Relaxed structures: R-3m Ba2PCl(10-14) on P63/mmc BaNiO3(11-20)

2 cells of Ba2PCl(10-14) on 2 of BaNiO3(11-20), with [20-2-1] along [0001]; the film is strained by +4.7% and +3.9% in the plane and −1.4% along its normal. The learned potential PET-MAD placed the film on the substrate, for up to three pairs of terminations. DFT then relaxed up to 6 Å on each side of the interface, with the rest of the substrate held and the rest of the film rigid, and the same atoms of each slab alone.

The interface (60 Ba, 14 Cl, 32 Ni, 96 O and 14 P atoms), relaxed in r2SCAN+rVV10:
216
Lattice="9.5271 0 0 0 9.7264 0 0 0 57.6" pbc="T T F"
O 3.559 0.714 7.288
O 8.322 0.714 7.288
O 1.175 9.013 7.287
O 5.939 9.013 7.287
Ni 2.368 0.001 8.463
Ni 4.75 0.001 8.463
Ni 7.131 0.001 8.463
Ni 9.514 0.001 8.463
O 1.179 1.463 8.503
O 5.943 1.463 8.503
Ba 3.561 2.979 8.532
Ba 8.325 2.979 8.532
Ba 1.193 6.75 8.528
Ba 5.956 6.75 8.528
O 3.559 8.264 8.502
O 8.323 8.264 8.502
O 3.561 0.742 9.761
O 8.325 0.742 9.761
O 1.179 8.983 9.763
O 5.943 8.983 9.763
O 1.192 4.148 9.862
O 5.955 4.148 9.862
O 3.573 5.578 9.864
O 8.337 5.578 9.864
Ni 0.001 4.863 11.137
Ni 2.382 4.864 11.137
Ni 4.764 4.863 11.137
Ni 7.145 4.864 11.137
O 3.572 3.42 11.156
O 8.336 3.42 11.156
O 1.192 6.306 11.159
O 5.956 6.306 11.159
Ba 1.184 1.584 11.278
Ba 5.947 1.584 11.278
Ba 3.575 8.141 11.278
Ba 8.338 8.141 11.278
O 1.192 4.156 12.39
O 5.956 4.156 12.39
O 3.574 5.57 12.39
O 8.338 5.57 12.39
O 3.573 0.721 12.817
O 8.336 0.721 12.817
O 1.191 9.005 12.817
O 5.954 9.005 12.817
Ni 0 0 14.066
Ni 2.382 0 14.066
Ni 4.763 0 14.066
Ni 7.145 0 14.066
O 1.191 1.442 14.066
O 5.954 1.442 14.066
Ba 3.573 3.242 14.066
Ba 8.336 3.242 14.066
Ba 1.191 6.484 14.066
Ba 5.954 6.484 14.066
O 3.573 8.284 14.066
O 8.336 8.284 14.066
O 3.573 0.721 15.315
O 8.336 0.721 15.315
O 1.191 9.005 15.315
O 5.954 9.005 15.315
O 1.191 4.142 15.625
O 5.954 4.142 15.625
O 3.573 5.584 15.625
O 8.336 5.584 15.625
Ba 1.191 1.621 16.874
Ba 5.954 1.621 16.874
O 3.573 3.421 16.874
O 8.336 3.421 16.874
Ni 0 4.863 16.874
Ni 2.382 4.863 16.874
Ni 4.763 4.863 16.874
Ni 7.145 4.863 16.874
O 1.191 6.305 16.874
O 5.954 6.305 16.874
Ba 3.573 8.105 16.874
Ba 8.336 8.105 16.874
O 1.191 4.142 18.123
O 5.954 4.142 18.123
O 3.573 5.584 18.123
O 8.336 5.584 18.123
O 3.573 0.721 18.433
O 8.336 0.721 18.433
O 1.191 9.005 18.433
O 5.954 9.005 18.433
Ni 0 0 19.682
Ni 2.382 0 19.682
Ni 4.763 0 19.682
Ni 7.145 0 19.682
O 1.191 1.442 19.682
O 5.954 1.442 19.682
Ba 3.573 3.242 19.682
Ba 8.336 3.242 19.682
Ba 1.191 6.484 19.682
Ba 5.954 6.484 19.682
O 3.573 8.284 19.682
O 8.336 8.284 19.682
O 3.573 0.721 20.93
O 8.336 0.721 20.93
O 1.191 9.005 20.93
O 5.954 9.005 20.93
O 1.191 4.142 21.241
O 5.954 4.142 21.241
O 3.573 5.584 21.241
O 8.336 5.584 21.241
Ba 1.191 1.621 22.489
Ba 5.954 1.621 22.489
O 3.573 3.421 22.489
O 8.336 3.421 22.489
Ni 0 4.863 22.489
Ni 2.382 4.863 22.489
Ni 4.763 4.863 22.489
Ni 7.145 4.863 22.489
O 1.191 6.305 22.489
O 5.954 6.305 22.489
Ba 3.573 8.105 22.489
Ba 8.336 8.105 22.489
O 1.191 4.142 23.738
O 5.954 4.142 23.738
O 3.573 5.584 23.738
O 8.336 5.584 23.738
O 3.603 0.733 24.087
O 8.386 0.756 24.059
O 1.239 9.032 24.089
O 5.984 9.02 24.056
O 8.391 8.312 25.221
Ni 0.042 0.027 25.31
Ni 2.42 0.015 25.332
Ni 7.184 0.011 25.283
O 5.983 1.442 25.311
Ba 3.57 3.28 25.329
Ba 8.391 3.287 25.332
Ba 1.217 6.429 25.305
Ba 5.982 6.419 25.299
O 3.595 8.291 25.283
Ni 4.799 9.724 25.308
O 1.238 1.461 25.361
O 3.624 0.71 26.591
O 8.36 0.727 26.56
O 1.23 9.012 26.605
O 5.993 8.984 26.565
O 3.817 5.606 26.743
O 8.166 5.58 26.781
O 1.206 4.109 26.983
O 6.006 4.071 26.987
Ba 8.367 7.96 27.796
Ba 3.582 7.92 27.888
Ba 6.008 1.631 27.953
Ba 1.238 1.702 28.11
O 3.564 3.41 28.206
O 8.406 3.388 28.227
Ni 7.191 4.845 28.191
Ni 0.052 4.861 28.206
Ni 2.384 4.872 28.184
Ni 4.783 4.862 28.16
O 1.215 6.34 28.199
O 5.989 6.309 28.204
O 3.588 5.614 29.392
O 6.002 4.125 29.539
O 8.385 5.597 29.481
Cl 3.858 0.442 30.077
P 8.446 9.435 30.599
Ba 8.076 2.942 30.849
Ba 6.281 6.828 30.807
Ba 0.875 6.869 30.754
Ba 3.879 3.397 30.856
O 1.217 3.075 30.953
Cl 3.551 7.351 32.044
P 1.156 4.113 32.178
P 6.136 2.586 33.766
Ba 8.375 9.667 33.84
Ba 4.096 9.718 34.051
Ba 3.974 5.054 34.25
P 6.414 7.203 34.16
Ba 8.336 4.859 34.344
Cl 1.04 7.16 34.326
Cl 1.413 1.721 34.368
Ba 6.009 2.444 37.272
Cl 8.625 4.85 37.337
P 3.863 4.851 37.337
Ba 6.009 7.308 37.272
P 3.863 9.714 37.337
Cl 8.625 9.713 37.337
Ba 1.717 2.391 37.399
Ba 1.717 7.254 37.399
Ba 3.567 0.013 40.489
Ba 3.567 4.876 40.489
P 1.421 2.419 40.554
Cl 6.183 2.418 40.553
Ba 8.802 4.822 40.616
P 1.421 7.282 40.554
Cl 6.183 7.281 40.553
Ba 8.802 9.685 40.616
Ba 1.125 2.444 43.705
Ba 1.125 7.308 43.705
Ba 6.359 2.391 43.832
Cl 3.74 4.85 43.77
P 8.506 4.851 43.77
Ba 6.359 7.254 43.832
Cl 3.74 9.713 43.77
P 8.506 9.714 43.77
Ba 8.247 4.841 46.938
Ba 8.247 9.704 46.938
Cl 1.356 2.418 47.024
P 6.102 2.411 47.004
Ba 3.971 4.836 47.041
Cl 1.356 7.282 47.024
P 6.102 7.274 47.004
Ba 3.971 9.699 47.041
Ba 5.857 2.408 50.098
P 3.683 4.835 50.135
Cl 8.597 4.85 50.144
Ba 5.857 7.271 50.098
P 3.683 9.698 50.135
Cl 8.597 9.713 50.144
Ba 1.696 2.396 50.187
Ba 1.696 7.259 50.187

The strained slab of R-3m Ba2PCl(10-14) alone (28 Ba, 14 Cl and 14 P atoms), relaxed in r2SCAN+rVV10:
56
Lattice="9.5271 0 0 0 9.7264 0 0 0 33.6" pbc="T T F"
Ba 1.246 2.37 7.183
Cl 3.821 4.801 7.213
P 8.763 4.801 7.237
Ba 1.246 7.234 7.183
Cl 3.821 9.665 7.213
P 8.763 9.665 7.237
Ba 6.59 2.369 7.251
Ba 6.59 7.232 7.251
Cl 1.544 2.366 10.343
Ba 8.46 4.801 10.331
Cl 1.544 7.229 10.343
Ba 8.46 9.664 10.331
P 6.311 2.369 10.362
Ba 4.166 4.799 10.414
P 6.311 7.232 10.362
Ba 4.166 9.662 10.414
Ba 6.065 2.384 13.52
Ba 6.065 7.247 13.52
Ba 1.773 2.33 13.647
P 3.919 4.79 13.585
Cl 8.681 4.789 13.585
Ba 1.773 7.193 13.647
P 3.919 9.653 13.585
Cl 8.681 9.652 13.585
Ba 3.623 4.815 16.737
Ba 3.623 9.678 16.737
P 1.477 2.358 16.802
Cl 6.239 2.357 16.801
P 1.477 7.221 16.802
Cl 6.239 7.22 16.801
Ba 8.857 4.761 16.864
Ba 8.857 9.624 16.864
Ba 1.181 2.384 19.953
Cl 3.796 4.789 20.018
P 8.562 4.79 20.018
Ba 1.181 7.247 19.953
Cl 3.796 9.652 20.018
P 8.562 9.653 20.018
Ba 6.415 2.33 20.08
Ba 6.415 7.193 20.08
Ba 8.303 4.78 23.186
Ba 8.303 9.643 23.186
Cl 1.412 2.357 23.272
P 6.157 2.35 23.252
Ba 4.027 4.775 23.288
Cl 1.412 7.221 23.272
P 6.157 7.213 23.252
Ba 4.027 9.638 23.288
Ba 5.913 2.347 26.346
Ba 5.913 7.21 26.346
Ba 1.752 2.335 26.435
P 3.739 4.774 26.382
Cl 8.653 4.789 26.392
Ba 1.752 7.198 26.435
P 3.739 9.637 26.382
Cl 8.653 9.652 26.392
